Li4Mg2Cd2BiSb3 (Fmm2)

This crystal was derived from Li2MgCdBi2 (P-4m2; itself a constructed crystal) by replacing 75% of the Bi by Sb in an ordered pattern.

We optimised the atoms and lattice with plane-wave r2SCAN in our DFT code, keeping the symmetry. We then ran the hybrid HSE06 (VASP) on the result. For comparison we relaxed it with PBEsol (our DFT code) and the machine-learned potential PET-MAD-S 1.6.

Computing times, on virtual CPUs of a shared AMD EPYC server
Method | k-points | One run
r2SCAN (our DFT code) | 4×4×4 | 89 s on 1 CPU
PBEsol (our DFT code) | 4×4×4 | 44 s on 1 CPU
HSE06 (VASP) | 2×2×2 | not given
PET-MAD-S 1.6 | n/a | 1 s on 1 CPU
One run is the wall time to compute the 12-atom cell from scratch, at fixed geometry with those k-points, plus any analysis of its bands, orbitals and charges, which differs between methods.

Spin-orbit coupling is left out of the properties listed below, though the crystal holds Bi and Sb.

The crystal is orthorhombic (Fmm2). Its primitive cell in POSCAR format:
Li4Mg2Cd2BiSb3
1.0
-4.7376 4.7381 0
-4.7376 -4.7381 0
4.7376 0 6.6877
Li Mg Cd Sb Bi
4 2 2 3 1
Direct
0.9986 0.9986 0.0019
0.5032 0.5032 0.0019
0.2517 0.7474 0.4991
0.7474 0.2517 0.4991
0.9981 0.5041 0.0022
0.5041 0.9981 0.0022
0.2521 0.2521 0.497
0.7448 0.7448 0.497
0.3726 0.8726 0.2453
0.8726 0.3726 0.2453
0.6272 0.6272 0.7544
0.1274 0.1274 0.7548

Property | r2SCAN | HSE06 | PBEsol | PET-MAD-S 1.6
Band gap (eV) | 1.10 | 1.27 | 0.62 | n/a
Formation energy (eV/atom) | −0.549 | n/a | −0.434 | −0.560
Volume per atom (Å³) | 25.02 | n/a | 24.50 | 24.99
Bulk modulus (GPa) | n/a | n/a | 39 | 39
Harmonic-mean electron mass (m_e) | 0.106 | n/a | 0.064 | n/a
Harmonic-mean hole mass (m_e) | 0.18 | n/a | 0.12 | n/a
Shear modulus (GPa) | n/a | n/a | 24 | 26

In r2SCAN the gap is direct in this ordered cell; the valence edge is mainly Sb p and Bi p; the conduction edge is mainly Cd s and Sb s.

At 0 K, r2SCAN finds no imaginary vibration at the zone centre.